Relaxed structures from a DFT study of gaseous HfCpF3; name: (cyclopentadienyl)trifluorohafnium

They can include metastable forms and fragments. An ion may have rearranged or come apart. Learned potentials proposed many of the starting structures.

The neutral form of HfCpF3 (5 C, 3 F, 5 H and 1 Hf atoms, singlet), relaxed in ωB97X-D3(BJ):
14
pbc="F F F"
Hf 0.129 -1.035 0.919
C -0.645 1.263 0.299
C -1.256 0.363 -0.614
C -0.234 -0.211 -1.415
C 1.008 0.32 -0.986
C 0.753 1.234 0.073
H -1.16 1.843 1.066
H -2.322 0.142 -0.678
H -0.378 -0.96 -2.194
H 1.991 0.06 -1.381
H 1.508 1.793 0.627
F -0.974 -0.821 2.476
F 1.918 -1.231 1.591
F -0.339 -2.761 0.217

The cation of HfCpF3 (5 C, 3 F, 5 H and 1 Hf atoms, charge +1, doublet), relaxed in ωB97X-D3(BJ):
14
pbc="F F F"
Hf 0.119 -1.136 1.038
C -0.686 1.214 0.331
C -1.24 0.362 -0.649
C -0.138 -0.239 -1.432
C 1.038 0.302 -0.978
C 0.708 1.258 0.098
H -1.239 1.805 1.063
H -2.304 0.174 -0.817
H -0.268 -0.964 -2.238
H 2.046 0.099 -1.346
H 1.433 1.891 0.619
F -0.795 -0.777 2.644
F 1.956 -1.309 1.408
F -0.63 -2.679 0.26

The anion of HfCpF3 (5 C, 3 F, 5 H and 1 Hf atoms, charge -1, doublet), relaxed in ωB97X-D3(BJ):
14
pbc="F F F"
Hf 0.092 -1.157 0.815
C -0.58 1.324 0.347
C -1.255 0.494 -0.583
C -0.282 -0.119 -1.425
C 0.993 0.377 -1.023
C 0.805 1.254 0.07
H -1.047 1.879 1.161
H -2.326 0.293 -0.59
H -0.483 -0.771 -2.276
H 1.957 0.069 -1.43
H 1.6 1.734 0.643
F -1.634 -1.093 1.821
F 2.047 -1.185 1.235
F 0.111 -3.099 1.236
